Relaxed structures from a DFT study of F on C's site at the Si core of the basal 30° Shockley partial in SiC (P63mc)

They can include metastable forms and reference structures, such as a clean host or a free molecule. Learned potentials proposed many of the starting structures, and made any amorphous part.

The defect in the dipole's cell (C447FSi448, net moment 1 μB), relaxed in r2SCAN:
896
Lattice="19.1785 -20.1684 -0.681 18.2296 20.1684 0.7312 0 0 12.3107" pbc="T T T"
C 20.727 -0.31 0.029
Si 11.868 0.264 0.048
Si 17.151 0.311 0.04
Si 20.827 -2.198 0.143
C 15.4 -0.33 0.092
Si 27.675 0.534 0.115
C 17.263 -17.958 0.186
Si 20.83 -17.332 0.187
C 20.885 -15.442 0.246
C 20.901 -5.352 0.246
Si 19.109 -4.728 0.234
C 19.061 -2.832 0.166
C 24.448 -2.799 0.192
Si 15.495 -2.218 0.198
Si 26.221 -2.14 0.2
C 15.55 -15.432 0.292
Si 19.113 -14.809 0.26
C 19.142 -12.912 0.296
C 24.501 -12.93 0.312
Si 15.587 -12.286 0.335
Si 20.926 -12.292 0.293
C 15.593 -10.401 0.332
C 20.933 -10.398 0.303
Si 17.37 -9.771 0.306
Si 22.714 -9.766 0.322
C 17.363 -7.877 0.288
C 22.708 -7.862 0.316
Si 15.584 -7.259 0.303
Si 20.92 -7.244 0.285
C 15.565 -5.373 0.276
C 26.28 -5.313 0.347
Si 13.783 -4.754 0.315
Si 24.474 -4.699 0.276
C 13.745 -2.861 0.279
Si 10.249 -2.316 0.337
C 13.806 -12.901 0.379
C 10.257 -10.385 0.437
C 26.287 -10.41 0.379
Si 12.037 -9.769 0.385
Si 28.07 -9.783 0.442
C 12.033 -7.888 0.362
Si 10.252 -7.281 0.423
Si 26.283 -7.229 0.382
C 10.249 -5.41 0.424
C 28.066 -7.869 0.461
Si 8.477 -4.781 0.496
Si 29.913 -4.791 0.47
C 8.485 -2.904 0.533
C 29.969 -2.926 0.491
C 31.689 -5.387 0.568
Si 4.993 -2.219 0.644
Si 31.775 -2.231 0.632
Si 8.663 0.248 0.589
C 3.214 -2.844 0.656
C 5.068 -0.327 0.742
Si 30.255 0.355 0.674
C 31.922 -0.322 0.768
Si 3.318 0.314 0.768
Si 35.41 0.324 0.824
C 3.42 2.202 0.865
Si 7.047 2.785 0.932
C 8.846 2.114 0.985
Si 33.74 2.85 0.96
C 7.089 4.682 0.991
Si 5.301 5.334 0.96
Si 7.111 7.852 1.037
C 30.191 2.191 1.068
Si 10.698 5.29 1.119
Si 32.02 5.378 1.088
C 10.691 7.205 1.119
Si 28.476 2.984 1.189
C 28.496 4.833 1.188
C 26.71 7.304 1.248
Si 12.474 7.844 1.202
Si 28.49 7.912 1.187
C 12.467 9.745 1.208
Si 24.925 10.405 1.235
C 24.927 12.285 1.227
Si 12.483 12.894 1.23
C 12.499 4.68 1.258
C 23.182 4.757 1.34
Si 16.079 5.346 1.33
Si 26.71 5.428 1.265
C 16.054 7.243 1.283
C 21.384 7.267 1.316
Si 17.829 7.874 1.306
Si 23.153 7.902 1.293
C 17.818 9.763 1.291
C 23.148 9.781 1.271
Si 14.253 10.377 1.255
Si 19.597 10.399 1.293
C 14.26 12.276 1.27
C 19.602 12.293 1.297
Si 17.827 12.914 1.301
Si 23.156 12.912 1.271
C 17.849 14.803 1.328
C 23.171 14.794 1.298
Si 16.079 15.435 1.322
Si 21.406 15.433 1.331
C 14.343 2.188 1.426
C 19.711 2.216 1.441
C 25.002 2.261 1.352
Si 12.525 2.783 1.355
Si 17.921 2.836 1.435
Si 23.226 2.87 1.396
C 17.868 4.725 1.365
Si 21.405 5.375 1.354
C 16.123 17.332 1.38
Si 17.916 17.965 1.403
Si 19.815 0.322 1.548
Si 25.116 0.369 1.505
C 17.99 19.858 1.484
C 18.067 -0.321 1.583
C 23.379 -0.293 1.559
Si 14.455 0.298 1.605
C 19.924 -17.958 1.711
Si 18.16 -17.328 1.733
C 16.399 -2.845 1.737
C 21.744 -2.819 1.703
Si 18.156 -2.209 1.692
Si 23.516 -2.178 1.7
C 12.665 -0.352 1.696
C 18.213 -15.438 1.793
Si 16.445 -14.804 1.83
Si 21.79 -14.818 1.794
C 21.819 -12.917 1.83
Si 18.253 -12.289 1.84
Si 23.606 -12.298 1.849
C 18.261 -10.399 1.843
Si 20.039 -9.768 1.84
C 20.032 -7.871 1.826
Si 18.249 -7.252 1.819
C 18.229 -5.363 1.784
C 23.587 -5.333 1.819
Si 16.444 -4.738 1.797
Si 21.786 -4.716 1.778
C 27.212 -2.738 1.81
Si 12.83 -2.233 1.81
C 16.472 -12.91 1.865
Si 12.926 -12.267 1.928
C 12.928 -10.391 1.916
C 23.61 -10.399 1.866
Si 14.704 -9.768 1.874
Si 25.393 -9.769 1.909
C 14.696 -7.877 1.852
C 25.389 -7.854 1.913
Si 12.914 -7.262 1.889
Si 23.598 -7.233 1.859
C 12.895 -5.376 1.871
Si 11.114 -4.755 1.946
Si 27.175 -4.699 1.893
F 29.674 -0.86 1.888
Si 9.364 -9.768 1.984
C 9.361 -7.893 1.967
Si 7.588 -7.272 2.026
Si 28.966 -7.248 2.018
C 7.596 -5.397 2.046
C 28.978 -5.33 2.019
C 11.068 -2.83 1.952
Si 29.059 -2.497 2.007
Si 5.836 -4.747 2.103
Si 32.576 -4.734 2.137
Si 7.662 -2.257 2.115
C 5.872 -2.855 2.158
C 32.611 -2.828 2.198
Si 2.341 -2.206 2.206
Si 34.418 -2.199 2.244
C 7.823 -0.367 2.192
C 2.41 -0.313 2.284
C 34.484 -0.305 2.35
Si 0.656 0.322 2.304
Si 6.02 0.288 2.271
Si 32.721 0.34 2.377
C 6.122 2.174 2.438
Si 4.338 2.818 2.422
C 32.831 2.223 2.494
C 4.393 4.712 2.483
Si 27.782 0.623 2.638
Si 9.779 2.724 2.616
Si 31.087 2.868 2.602
C 9.792 4.642 2.622
C 31.12 4.755 2.63
Si 7.999 5.303 2.555
C 8.008 7.217 2.581
Si 9.793 7.84 2.648
Si 29.37 5.435 2.718
C 29.378 7.308 2.72
C 9.787 9.747 2.672
Si 11.57 10.379 2.737
C 27.595 2.453 2.751
C 25.815 4.817 2.824
Si 13.397 5.324 2.799
C 13.377 7.226 2.757
C 24.039 7.293 2.833
Si 15.156 7.86 2.81
Si 25.815 7.914 2.79
C 15.145 9.753 2.803
C 20.485 9.772 2.832
C 25.814 9.786 2.767
Si 16.926 10.391 2.826
Si 22.261 10.406 2.814
C 11.571 12.289 2.757
C 16.931 12.289 2.836
C 22.266 12.293 2.812
Si 15.153 12.909 2.819
Si 20.493 12.917 2.837
C 15.172 14.804 2.845
C 11.608 2.134 2.896
Si 25.834 2.949 2.86
C 15.194 4.711 2.87
C 20.529 4.737 2.905
Si 18.747 5.36 2.897
Si 24.046 5.412 2.863
C 18.722 7.255 2.853
Si 20.494 7.886 2.852
C 20.512 14.803 2.864
Si 18.745 15.437 2.877
C 18.787 17.33 2.932
C 17.042 2.205 2.983
C 22.359 2.232 2.952
Si 15.242 2.821 2.954
Si 20.579 2.849 2.967
C 15.409 -0.334 3.136
C 20.71 -0.31 3.106
C 26.107 -0.225 3.058
Si 17.155 0.31 3.096
Si 22.457 0.338 3.068
C 19.057 -2.833 3.245
Si 20.822 -2.198 3.221
C 17.258 -17.954 3.26
Si 20.832 -17.332 3.262
C 20.886 -15.441 3.323
Si 19.113 -14.809 3.337
C 20.9 -5.352 3.323
Si 19.107 -4.728 3.312
C 13.746 -2.865 3.336
C 24.47 -2.781 3.267
Si 15.495 -2.222 3.263
Si 26.26 -2.107 3.303
Si 11.793 0.254 3.297
C 15.548 -15.429 3.368
C 19.142 -12.912 3.373
C 24.5 -12.926 3.39
Si 15.587 -12.285 3.411
Si 20.926 -12.291 3.37
C 15.594 -10.399 3.407
C 20.933 -10.398 3.381
Si 17.371 -9.77 3.383
Si 22.714 -9.766 3.399
C 12.034 -7.887 3.439
C 17.364 -7.877 3.364
C 22.707 -7.863 3.393
Si 15.584 -7.258 3.38
Si 20.919 -7.245 3.363
C 15.565 -5.373 3.35
C 26.284 -5.309 3.431
Si 13.785 -4.756 3.388
Si 24.482 -4.689 3.355
C 13.806 -12.896 3.456
C 10.256 -10.38 3.516
C 26.288 -10.409 3.457
Si 12.038 -9.767 3.461
Si 28.07 -9.78 3.52
C 28.067 -7.864 3.541
Si 10.252 -7.282 3.491
Si 26.284 -7.225 3.463
C 10.247 -5.412 3.495
Si 8.475 -4.787 3.585
Si 29.889 -4.729 3.614
C 8.473 -2.915 3.644
C 29.893 -2.803 3.644
Si 10.229 -2.315 3.598
C 31.665 -5.355 3.654
C 3.215 -2.843 3.728
Si 4.995 -2.219 3.713
Si 31.702 -2.166 3.731
C 5.077 -0.326 3.785
Si 3.322 0.314 3.824
Si 8.592 0.262 3.837
C 31.691 -0.257 3.861
Si 35.401 0.328 3.895
C 3.423 2.202 3.939
Si 7.033 2.801 4.017
Si 33.733 2.854 4.039
Si 5.298 5.339 4.038
Si 29.891 0.505 4.07
C 8.811 2.137 4.082
C 7.081 4.693 4.071
Si 7.111 7.853 4.115
C 10.218 -0.506 4.16
C 30.178 2.336 4.163
Si 10.7 5.291 4.193
Si 32.019 5.384 4.164
C 10.692 7.206 4.196
Si 28.452 3.012 4.274
C 12.505 4.685 4.329
C 28.475 4.86 4.278
Si 26.7 5.445 4.343
C 26.704 7.316 4.326
Si 12.474 7.845 4.279
Si 28.486 7.919 4.268
C 12.466 9.747 4.287
C 23.148 9.783 4.35
Si 14.249 10.384 4.333
Si 24.925 10.407 4.313
C 14.251 12.287 4.348
C 24.928 12.287 4.304
Si 12.471 12.912 4.312
Si 23.157 12.913 4.347
C 24.993 2.271 4.422
Si 12.538 2.793 4.426
C 17.867 4.724 4.443
C 23.179 4.761 4.417
Si 16.078 5.345 4.409
Si 21.403 5.377 4.432
C 16.054 7.242 4.361
C 21.383 7.268 4.394
Si 17.829 7.875 4.384
Si 23.151 7.905 4.372
C 17.818 9.764 4.369
Si 19.596 10.4 4.371
C 19.601 12.293 4.375
Si 17.825 12.915 4.38
C 17.847 14.805 4.406
C 23.171 14.795 4.371
Si 16.076 15.439 4.399
Si 21.406 15.434 4.406
Si 25.114 0.379 4.542
C 14.36 2.19 4.498
C 19.708 2.215 4.521
Si 17.918 2.834 4.514
Si 23.221 2.873 4.47
C 16.119 17.334 4.454
Si 17.912 17.967 4.478
C 23.369 -0.287 4.61
Si 19.804 0.321 4.627
C 17.983 19.86 4.559
C 18.048 -0.32 4.664
Si 14.54 0.297 4.667
C 19.926 -17.959 4.786
Si 18.16 -17.327 4.808
C 16.388 -2.841 4.815
C 21.742 -2.819 4.775
Si 18.148 -2.209 4.77
Si 23.513 -2.172 4.77
C 12.85 -0.367 4.753
C 18.213 -15.437 4.87
Si 16.445 -14.804 4.907
Si 21.787 -14.813 4.872
C 16.471 -12.909 4.942
C 21.818 -12.914 4.907
Si 18.253 -12.289 4.917
Si 23.605 -12.298 4.928
C 18.26 -10.399 4.921
C 23.61 -10.398 4.945
Si 20.039 -9.768 4.917
C 14.707 -7.889 4.929
C 20.031 -7.871 4.903
Si 18.247 -7.251 4.897
Si 23.598 -7.233 4.934
C 12.929 -5.415 4.949
C 18.225 -5.362 4.862
C 23.586 -5.335 4.892
Si 16.439 -4.736 4.875
Si 21.786 -4.716 4.854
C 27.191 -2.734 4.903
Si 12.876 -2.26 4.884
Si 12.927 -12.264 5.007
C 12.93 -10.388 4.994
Si 14.709 -9.772 4.952
Si 25.393 -9.767 4.987
C 9.364 -7.885 5.047
C 25.388 -7.853 4.991
Si 12.931 -7.282 4.967
Si 11.154 -4.835 5.021
Si 27.185 -4.665 4.979
C 11.168 -3.006 5.021
Si 9.365 -9.763 5.064
Si 7.587 -7.273 5.106
Si 28.963 -7.239 5.099
C 7.588 -5.402 5.126
C 28.968 -5.331 5.112
Si 5.826 -4.753 5.181
Si 32.575 -4.718 5.212
C 5.84 -2.868 5.237
Si 7.599 -2.249 5.196
Si 28.998 -2.136 5.207
C 32.607 -2.814 5.257
Si 2.348 -2.206 5.282
Si 34.411 -2.193 5.311
C 7.612 -0.357 5.291
C 2.427 -0.312 5.358
C 34.471 -0.298 5.4
Si 0.662 0.321 5.376
Si 5.924 0.304 5.361
Si 32.702 0.35 5.427
C 6.098 2.188 5.518
Si 4.329 2.83 5.501
C 29.125 -0.259 5.585
C 32.826 2.233 5.568
C 4.387 4.72 5.561
Si 8.001 5.304 5.631
Si 9.798 2.737 5.683
Si 31.09 2.904 5.677
C 9.797 4.649 5.699
C 31.125 4.781 5.719
C 8.009 7.217 5.659
Si 9.793 7.84 5.726
C 9.788 9.748 5.749
C 27.582 2.39 5.812
Si 29.372 5.448 5.796
C 13.376 7.224 5.836
C 29.378 7.317 5.8
C 25.814 9.789 5.847
Si 11.57 10.383 5.815
C 11.568 12.293 5.836
C 10.243 -0.514 5.899
Si 25.829 2.943 5.931
C 25.817 4.811 5.901
Si 13.395 5.321 5.88
Si 24.047 5.409 5.941
C 18.722 7.255 5.931
C 24.04 7.292 5.911
Si 15.155 7.861 5.887
Si 20.494 7.887 5.93
Si 25.815 7.917 5.87
C 15.144 9.755 5.879
C 20.486 9.773 5.91
Si 16.925 10.393 5.904
Si 22.262 10.407 5.893
C 16.928 12.291 5.913
C 22.266 12.295 5.89
Si 15.15 12.914 5.897
Si 20.494 12.918 5.914
C 15.17 14.809 5.921
C 20.514 14.804 5.941
C 11.639 2.152 5.956
C 22.362 2.232 6.03
Si 15.238 2.82 6.035
Si 20.58 2.848 6.045
C 15.192 4.71 5.951
C 20.529 4.737 5.983
Si 18.747 5.36 5.974
Si 18.746 15.438 5.953
C 18.789 17.332 6.006
C 25.937 -0.283 6.089
Si 22.462 0.338 6.137
C 17.04 2.205 6.066
C 15.401 -0.33 6.248
C 20.714 -0.312 6.18
Si 11.869 0.264 6.203
Si 17.151 0.311 6.195
Si 27.564 0.571 6.192
C 17.259 -17.955 6.334
Si 20.83 -17.331 6.34
C 19.058 -2.833 6.319
C 24.432 -2.802 6.348
Si 20.823 -2.199 6.296
C 15.549 -15.429 6.446
C 20.885 -15.441 6.4
Si 19.112 -14.809 6.414
Si 20.926 -12.291 6.448
C 17.364 -7.876 6.443
Si 20.919 -7.245 6.44
C 15.565 -5.373 6.432
C 20.9 -5.353 6.4
Si 19.108 -4.728 6.388
Si 24.472 -4.699 6.434
C 13.745 -2.861 6.434
Si 15.495 -2.219 6.353
Si 26.202 -2.137 6.364
C 13.808 -12.892 6.538
C 19.141 -12.912 6.451
C 24.501 -12.929 6.468
Si 15.588 -12.283 6.491
C 15.594 -10.399 6.487
C 20.933 -10.398 6.459
C 26.287 -10.409 6.534
Si 12.037 -9.769 6.542
Si 17.371 -9.77 6.462
Si 22.713 -9.765 6.477
C 12.033 -7.888 6.518
C 22.707 -7.862 6.47
Si 15.584 -7.258 6.459
Si 26.283 -7.22 6.54
C 26.279 -5.305 6.507
Si 13.784 -4.754 6.471
Si 10.249 -2.316 6.493
C 10.256 -10.383 6.596
Si 28.07 -9.779 6.597
C 28.065 -7.865 6.618
Si 10.253 -7.281 6.579
C 10.249 -5.41 6.58
C 31.67 -5.352 6.728
Si 8.478 -4.781 6.652
Si 29.893 -4.705 6.677
C 8.485 -2.904 6.689
C 29.931 -2.805 6.722
Si 8.663 0.248 6.744
C 3.214 -2.843 6.81
Si 4.994 -2.219 6.799
Si 31.743 -2.187 6.815
C 5.068 -0.327 6.896
Si 3.318 0.315 6.92
C 31.863 -0.295 6.97
Si 35.396 0.328 6.963
C 3.42 2.203 7.019
Si 30.137 0.353 7.08
C 8.846 2.114 7.141
Si 7.047 2.785 7.087
Si 33.734 2.851 7.112
C 7.089 4.683 7.146
Si 5.301 5.334 7.115
C 30.195 2.251 7.204
Si 32.022 5.39 7.247
Si 7.111 7.853 7.192
Si 28.478 2.984 7.332
C 28.487 4.837 7.344
Si 10.698 5.29 7.274
C 10.691 7.206 7.274
Si 28.488 7.915 7.348
C 12.499 4.68 7.413
Si 26.708 5.43 7.419
C 16.054 7.243 7.438
C 26.708 7.306 7.403
Si 12.474 7.846 7.357
C 12.465 9.748 7.363
C 17.818 9.764 7.446
C 23.149 9.78 7.428
Si 14.249 10.385 7.41
Si 19.596 10.4 7.449
Si 24.925 10.406 7.393
C 14.251 12.288 7.426
C 24.927 12.285 7.383
Si 12.472 12.918 7.388
Si 23.156 12.912 7.427
C 24.999 2.256 7.503
Si 12.525 2.783 7.51
C 17.868 4.725 7.521
C 23.182 4.756 7.496
Si 16.08 5.347 7.486
Si 21.405 5.375 7.511
C 21.384 7.266 7.472
Si 17.829 7.875 7.461
Si 23.153 7.902 7.451
C 19.601 12.294 7.452
Si 17.825 12.916 7.456
C 17.847 14.806 7.482
C 23.171 14.794 7.453
Si 16.076 15.44 7.474
Si 21.407 15.434 7.485
C 16.117 17.338 7.524
Si 25.072 0.356 7.633
C 14.344 2.188 7.582
C 19.712 2.216 7.599
Si 17.922 2.836 7.592
Si 23.225 2.869 7.551
Si 17.912 17.967 7.551
C 17.981 19.861 7.627
C 18.068 -0.321 7.741
C 23.346 -0.298 7.708
Si 19.816 0.321 7.707
Si 18.156 -2.21 7.848
Si 14.456 0.297 7.76
C 19.925 -17.958 7.863
Si 18.161 -17.328 7.883
C 18.214 -15.438 7.947
Si 21.79 -14.818 7.949
C 18.229 -5.363 7.94
Si 21.783 -4.719 7.933
C 16.399 -2.845 7.892
C 21.733 -2.823 7.858
Si 23.501 -2.183 7.854
C 12.666 -0.352 7.852
Si 16.446 -14.804 7.984
C 16.473 -12.91 8.02
C 21.819 -12.917 7.985
Si 18.253 -12.289 7.995
Si 23.605 -12.298 8.004
C 18.261 -10.4 7.999
C 23.609 -10.399 8.022
Si 14.703 -9.769 8.03
Si 20.039 -9.768 7.995
C 14.695 -7.878 8.007
C 20.032 -7.871 7.981
Si 12.914 -7.263 8.045
Si 18.249 -7.252 7.975
Si 23.597 -7.235 8.013
C 12.895 -5.376 8.027
C 23.583 -5.338 7.974
Si 16.444 -4.738 7.952
C 27.204 -2.725 7.969
Si 12.83 -2.233 7.965
Si 12.925 -12.271 8.087
C 12.927 -10.393 8.073
Si 9.364 -9.769 8.142
Si 25.392 -9.768 8.063
C 9.361 -7.894 8.124
C 25.386 -7.854 8.067
Si 11.114 -4.755 8.102
Si 27.189 -4.662 8.05
C 11.068 -2.83 8.107
Si 7.588 -7.272 8.182
Si 28.964 -7.237 8.172
C 7.596 -5.397 8.201
C 28.972 -5.329 8.181
Si 5.835 -4.747 8.258
Si 32.581 -4.729 8.29
C 5.872 -2.854 8.313
C 32.628 -2.831 8.346
Si 7.662 -2.257 8.27
Si 29.047 -2.163 8.269
C 7.822 -0.367 8.347
Si 2.342 -2.206 8.357
Si 34.428 -2.2 8.395
C 2.41 -0.313 8.434
Si 6.019 0.288 8.426
C 34.515 -0.307 8.497
Si 0.657 0.322 8.451
Si 32.763 0.334 8.528
Si 27.632 0.557 8.538
C 29.267 -0.3 8.605
C 6.122 2.174 8.593
C 32.841 2.221 8.648
Si 4.338 2.818 8.577
C 4.392 4.712 8.638
Si 31.093 2.869 8.736
Si 7.999 5.303 8.71
C 8.008 7.216 8.736
Si 9.779 2.723 8.771
C 9.792 4.642 8.777
C 31.125 4.755 8.79
Si 9.793 7.84 8.802
C 9.788 9.746 8.825
C 27.621 2.372 8.9
Si 29.37 5.419 8.876
C 13.377 7.226 8.912
C 29.377 7.298 8.878
Si 25.818 7.908 8.948
C 25.814 9.782 8.924
Si 11.569 10.383 8.891
C 11.568 12.292 8.912
Si 25.854 2.924 9.011
C 15.194 4.711 9.025
C 25.828 4.795 8.977
Si 13.397 5.324 8.954
Si 24.055 5.401 9.018
C 18.723 7.254 9.008
C 24.044 7.285 8.988
Si 15.156 7.861 8.964
Si 20.495 7.885 9.008
C 15.145 9.755 8.956
C 20.486 9.771 8.987
Si 16.926 10.392 8.981
Si 22.261 10.405 8.97
C 16.931 12.289 8.99
C 22.266 12.293 8.968
Si 15.153 12.911 8.974
Si 20.494 12.917 8.992
C 15.176 14.804 8.999
C 20.513 14.803 9.018
Si 18.746 15.437 9.03
C 11.608 2.134 9.051
C 17.042 2.205 9.139
C 22.365 2.23 9.111
Si 15.242 2.821 9.11
Si 20.583 2.848 9.125
C 20.531 4.736 9.062
Si 18.748 5.36 9.053
C 18.788 17.331 9.081
C 26.063 -0.249 9.188
Si 22.463 0.337 9.232
C 15.41 -0.334 9.293
C 20.715 -0.311 9.269
Si 17.156 0.31 9.254
C 17.268 -17.957 9.414
Si 20.831 -17.333 9.417
C 19.057 -2.833 9.402
C 24.452 -2.791 9.423
Si 15.496 -2.222 9.419
Si 20.821 -2.199 9.378
Si 26.236 -2.123 9.437
C 15.553 -15.431 9.523
C 20.885 -15.443 9.478
Si 19.112 -14.81 9.492
C 19.142 -12.913 9.529
C 24.499 -12.927 9.545
Si 20.926 -12.292 9.526
C 20.932 -10.399 9.536
Si 17.37 -9.771 9.539
C 17.363 -7.878 9.519
C 22.706 -7.864 9.549
Si 15.584 -7.259 9.536
Si 20.919 -7.245 9.519
C 15.566 -5.374 9.506
C 20.899 -5.353 9.48
Si 13.785 -4.756 9.544
Si 19.107 -4.728 9.468
Si 24.479 -4.695 9.509
C 13.746 -2.865 9.491
Si 11.793 0.254 9.452
C 13.807 -12.904 9.615
Si 15.587 -12.288 9.567
C 15.593 -10.402 9.562
C 26.286 -10.412 9.611
Si 12.037 -9.77 9.617
Si 22.713 -9.767 9.555
C 12.033 -7.889 9.595
Si 10.252 -7.282 9.647
Si 26.284 -7.224 9.613
C 26.282 -5.309 9.58
C 10.256 -10.386 9.672
Si 28.069 -9.784 9.671
C 28.063 -7.874 9.689
C 10.247 -5.412 9.65
Si 8.475 -4.787 9.741
Si 29.895 -4.722 9.747
C 31.673 -5.364 9.805
C 8.473 -2.915 9.8
C 29.938 -2.823 9.803
Si 10.229 -2.315 9.754
C 3.213 -2.843 9.882
Si 4.994 -2.219 9.868
Si 31.753 -2.197 9.892
C 5.075 -0.326 9.94
Si 3.32 0.313 9.979
Si 8.591 0.262 9.993
Si 35.43 0.325 10.044
C 31.866 -0.302 10.056
Si 30.115 0.351 10.12
C 3.422 2.201 10.094
C 8.811 2.137 10.237
Si 7.033 2.8 10.172
Si 33.744 2.853 10.188
C 7.081 4.692 10.226
Si 5.297 5.338 10.193
C 10.218 -0.506 10.315
C 30.206 2.233 10.279
Si 10.7 5.29 10.348
Si 32.022 5.373 10.319
Si 7.11 7.851 10.269
Si 28.479 2.919 10.426
C 28.485 4.796 10.43
C 10.692 7.205 10.35
Si 12.474 7.844 10.433
Si 28.489 7.91 10.423
C 12.466 9.745 10.44
C 12.505 4.685 10.484
Si 26.714 5.417 10.498
C 16.054 7.241 10.515
C 21.386 7.266 10.55
C 26.711 7.296 10.481
Si 17.829 7.873 10.539
Si 23.155 7.899 10.528
C 17.819 9.763 10.523
C 23.149 9.779 10.505
Si 14.25 10.382 10.487
Si 19.597 10.399 10.526
Si 24.926 10.404 10.468
C 14.254 12.283 10.503
C 19.603 12.292 10.53
C 24.927 12.285 10.459
Si 12.474 12.909 10.464
Si 17.828 12.913 10.534
Si 23.157 12.912 10.502
C 23.171 14.795 10.526
C 25.013 2.264 10.582
Si 12.538 2.793 10.581
Si 23.234 2.867 10.628
C 17.867 4.723 10.599
C 23.187 4.754 10.573
Si 16.078 5.345 10.563
Si 21.408 5.374 10.588
C 17.852 14.802 10.56
Si 16.083 15.434 10.551
Si 21.406 15.434 10.561
C 16.132 17.329 10.604
Si 17.922 17.965 10.631
Si 25.154 0.378 10.709
C 14.36 2.189 10.654
C 19.71 2.215 10.677
Si 17.919 2.834 10.67
C 18.003 19.857 10.71
C 18.051 -0.32 10.822
C 23.399 -0.288 10.78
Si 14.54 0.296 10.823
Si 19.808 0.32 10.787
C 19.928 -17.96 10.944
C 21.744 -2.819 10.934
Si 18.149 -2.208 10.927
Si 23.516 -2.175 10.927
C 12.85 -0.367 10.909
Si 18.162 -17.33 10.965
C 18.214 -15.44 11.026
Si 21.786 -14.815 11.028
C 18.226 -5.362 11.018
C 23.586 -5.337 11.049
Si 16.439 -4.736 11.031
Si 21.787 -4.717 11.01
C 16.389 -2.841 10.972
C 27.199 -2.744 11.048
Si 12.875 -2.26 11.039
Si 16.446 -14.806 11.063
C 16.472 -12.911 11.098
C 21.817 -12.915 11.063
Si 18.253 -12.29 11.073
Si 23.605 -12.299 11.083
C 12.929 -10.393 11.149
C 18.26 -10.4 11.077
C 23.61 -10.399 11.1
Si 14.708 -9.775 11.107
Si 20.039 -9.769 11.073
Si 25.393 -9.769 11.141
C 14.706 -7.891 11.085
C 20.031 -7.871 11.059
C 25.388 -7.855 11.144
Si 12.931 -7.283 11.122
Si 18.247 -7.252 11.053
Si 23.598 -7.235 11.09
C 12.929 -5.416 11.104
Si 27.187 -4.678 11.123
Si 12.926 -12.271 11.161
Si 9.365 -9.766 11.218
C 9.364 -7.886 11.202
Si 28.961 -7.259 11.24
C 28.967 -5.364 11.241
Si 11.154 -4.835 11.176
C 11.168 -3.006 11.177
Si 7.587 -7.273 11.26
C 7.588 -5.402 11.281
Si 5.826 -4.753 11.336
Si 29.026 -2.188 11.32
Si 32.592 -4.745 11.361
C 5.839 -2.868 11.393
C 32.648 -2.849 11.414
Si 2.349 -2.207 11.438
Si 7.599 -2.249 11.352
C 7.611 -0.357 11.447
Si 34.443 -2.206 11.468
C 2.43 -0.313 11.515
Si 0.667 0.32 11.536
Si 5.923 0.304 11.517
C 29.175 -0.294 11.619
C 34.542 -0.312 11.565
Si 32.808 0.333 11.574
C 6.097 2.188 11.673
C 32.853 2.218 11.723
Si 4.328 2.829 11.657
C 4.386 4.719 11.716
Si 9.798 2.737 11.839
Si 31.104 2.854 11.803
Si 8.001 5.304 11.787
C 8.008 7.216 11.814
C 9.797 4.649 11.854
C 31.124 4.741 11.872
Si 29.373 5.422 11.942
C 29.38 7.298 11.95
Si 9.793 7.838 11.88
C 9.787 9.745 11.903
C 27.607 2.342 11.997
Si 13.395 5.32 12.035
C 13.376 7.223 11.991
Si 15.155 7.859 12.041
Si 25.819 7.909 12.023
C 15.146 9.751 12.033
C 25.816 9.783 12
Si 11.571 10.377 11.968
Si 22.262 10.406 12.047
C 11.57 12.284 11.989
C 22.267 12.294 12.045
C 10.243 -0.514 12.054
C 11.639 2.152 12.111
Si 25.85 2.923 12.096
C 15.192 4.71 12.106
C 20.531 4.736 12.137
C 25.829 4.794 12.058
Si 18.748 5.359 12.129
Si 24.055 5.401 12.097
C 18.723 7.254 12.086
C 24.045 7.285 12.066
Si 20.495 7.885 12.085
C 20.486 9.771 12.065
Si 16.927 10.389 12.058
C 16.934 12.286 12.068
Si 15.157 12.905 12.051
Si 20.494 12.917 12.069
C 15.184 14.797 12.076
C 20.515 14.803 12.096
Si 18.747 15.437 12.109
C 17.039 2.205 12.221
C 22.368 2.231 12.185
Si 15.238 2.82 12.19
Si 20.584 2.847 12.2
C 18.791 17.331 12.164
C 26.021 -0.271 12.291
Si 22.481 0.338 12.299
